Relaxed crystal structures

ZrTa5C5 (C2/m), relaxed in PBEsol:
{"group": "C2/m", "cell": {"a": 9.927, "b": 4.487, "c": 6.269, "beta": 108.56}, "sites": [["Zr", "2a", 0, 0, 0], ["Ta", "2c", 0, 0, 0.5], ["Ta", "4i", 0.3287, 0, 0.6679], ["Ta", "4i", 0.3299, 0, 0.1625], ["C", "2b", 0, 0.5, 0], ["C", "4i", 0.1687, 0, 0.3398], ["C", "4i", 0.1715, 0, 0.8314]]}

TiTa5C5 (C2/m), relaxed in r2SCAN:
{"group": "C2/m", "cell": {"a": 9.842, "b": 4.454, "c": 6.216, "beta": 108.77}, "sites": [["Ti", "2a", 0, 0, 0], ["Ta", "2c", 0, 0, 0.5], ["Ta", "4i", 0.3297, 0, 0.6703], ["Ta", "4i", 0.3311, 0, 0.1634], ["C", "2b", 0, 0.5, 0], ["C", "4i", 0.1647, 0, 0.3313], ["C", "4i", 0.1683, 0, 0.8361]]}

HfNb5C5 (C2/m), relaxed in r2SCAN:
{"group": "C2/m", "cell": {"a": 10.018, "b": 4.523, "c": 6.325, "beta": 108.63}, "sites": [["Hf", "2a", 0, 0, 0], ["Nb", "2c", 0, 0, 0.5], ["Nb", "4i", 0.3256, 0, 0.6687], ["Nb", "4i", 0.3289, 0, 0.1603], ["C", "2b", 0, 0.5, 0], ["C", "4i", 0.1673, 0, 0.338], ["C", "4i", 0.1696, 0, 0.8323]]}
